Relaxed crystal structures

Ni2ZnAs2 (I4/mmm), relaxed in r2SCAN+rVV10:
{"group": "I4/mmm", "cell": {"a": 2.856, "c": 17.924}, "sites": [["Ni", "4e", 0, 0, 0.4129], ["Zn", "2a", 0, 0, 0], ["As", "4e", 0, 0, 0.1626]]}

Ni2ZnAs2 (P63mc), relaxed in r2SCAN+rVV10:
{"group": "P6_3mc", "cell": {"a": 3.758, "c": 11.774}, "sites": [["As", "2a", 0, 0, 0], ["Ni", "2b", "1/3", "2/3", 0.1207], ["As", "2b", "2/3", "1/3", 0.2115], ["Zn", "2b", "1/3", "2/3", 0.3304], ["Ni", "2b", "2/3", "1/3", 0.4177]]}

Ni2ZnAs2 (R3m), relaxed in r2SCAN+rVV10:
{"group": "R3m", "cell": {"a": 3.73, "c": 18.309}, "sites": [["As", "3a", 0, 0, 0], ["Ni", "3a", 0, 0, 0.1357], ["Ni", "3a", 0, 0, 0.2687], ["Zn", "3a", 0, 0, 0.4021], ["As", "3a", 0, 0, 0.5347]]}

Ni2ZnAs2 (Pnnm), relaxed in r2SCAN+rVV10:
{"group": "Pnnm", "cell": {"a": 6.553, "b": 11.744, "c": 3.754}, "sites": [["As", "4g", 0.178, 0.058, 0], ["As", "4g", 0.5099, 0.2314, 0], ["Zn", "4g", 0.1629, 0.4338, 0], ["Ni", "4g", 0.8585, 0.1478, 0], ["Ni", "4g", 0.8264, 0.3526, 0]]}

Ni2ZnAs2 (P3m1), relaxed in r2SCAN+rVV10:
{"group": "P3m1", "cell": {"a": 3.935, "c": 5.297}, "sites": [["Ni", "1a", 0, 0, 0], ["As", "1b", "1/3", "2/3", 0.2091], ["Zn", "1a", 0, 0, 0.4646], ["Ni", "1b", "1/3", "2/3", 0.6755], ["As", "1c", "2/3", "1/3", 0.7808]]}

Ni2ZnAs2 (R3m), relaxed in r2SCAN+rVV10:
{"group": "R3m", "cell": {"a": 3.756, "c": 35.297}, "sites": [["As", "3a", 0, 0, 0], ["As", "3a", 0, 0, 0.1381], ["Ni", "3a", 0, 0, 0.2072], ["Zn", "3a", 0, 0, 0.2762], ["As", "3a", 0, 0, 0.4045], ["As", "3a", 0, 0, 0.5681], ["Ni", "3a", 0, 0, 0.6382], ["Ni", "3a", 0, 0, 0.7055], ["Ni", "3a", 0, 0, 0.7738], ["Zn", "3a", 0, 0, 0.8446]]}

Ni2ZnAs2 (P-6m2), relaxed in r2SCAN+rVV10:
{"group": "P-6m2", "cell": {"a": 3.753, "c": 11.809}, "sites": [["As", "1a", 0, 0, 0], ["As", "1b", 0, 0, 0.5], ["Ni", "2h", "1/3", "2/3", 0.1038], ["As", "2i", "2/3", "1/3", 0.1964], ["Zn", "2h", "1/3", "2/3", 0.3159], ["Ni", "2i", "2/3", "1/3", 0.4012]]}

Ni2BeAs2 (R3m), no spin, relaxed in r2SCAN+rVV10:
{"group": "R3m", "cell": {"a": 3.626, "c": 17.612}, "sites": [["As", "3a", 0, 0, 0], ["Ni", "3a", 0, 0, 0.128], ["Ni", "3a", 0, 0, 0.2672], ["Be", "3a", 0, 0, 0.3951], ["As", "3a", 0, 0, 0.525]]}

Ni2BeAs2 (P63mc), no spin, relaxed in r2SCAN+rVV10:
{"group": "P6_3mc", "cell": {"a": 3.648, "c": 11.46}, "sites": [["As", "2a", 0, 0, 0], ["Ni", "2b", "1/3", "2/3", 0.1291], ["As", "2b", "2/3", "1/3", 0.2226], ["Be", "2b", "1/3", "2/3", 0.3303], ["Ni", "2b", "2/3", "1/3", 0.418]]}

Ni2ZnAs2 (P-1), relaxed in r2SCAN+rVV10:
{"group": "P-1", "cell": {"a": 4.822, "b": 7.44, "c": 16.029, "alpha": 96.56, "beta": 91.21, "gamma": 90.23}, "sites": [["Ni", "2i", 0.0002, 0.251, 0.5], ["Ni", "2i", 0.0248, 0.1542, 0.1333], ["Ni", "2i", 0.028, 0.6606, 0.1283], ["Ni", "2i", 0.2515, 0.5757, 0.8122], ["Ni", "2i", 0.2738, 0.0807, 0.8137], ["Ni", "2i", 0.3241, 0.8906, 0.0537], ["Ni", "2i", 0.4722, 0.9568, 0.3247], ["Ni", "2i", 0.473, 0.4562, 0.3229], ["Zn", "2i", 0.1273, 0.6196, 0.9686], ["Zn", "2i", 0.1739, 0.1196, 0.9679], ["Zn", "2i", 0.47, 0.3806, 0.9124], ["Zn", "2i", 0.475, 0.8214, 0.9058], ["As", "2i", 0.2029, 0.7154, 0.3676], ["As", "2i", 0.2023, 0.2183, 0.3672], ["As", "2i", 0.2222, 0.8071, 0.726], ["As", "2i", 0.2231, 0.3053, 0.7248], ["As", "2i", 0.2321, 0.9211, 0.1948], ["As", "2i", 0.2513, 0.4243, 0.1875], ["As", "2i", 0.2925, 0.0111, 0.5445], ["As", "2i", 0.294, 0.5115, 0.545]]}

NiZn (P4/mmm), relaxed in r2SCAN+rVV10:
{"group": "P4/mmm", "cell": {"a": 2.681, "c": 3.18}, "sites": [["Ni", "1a", 0, 0, 0], ["Zn", "1d", 0.5, 0.5, 0.5]]}
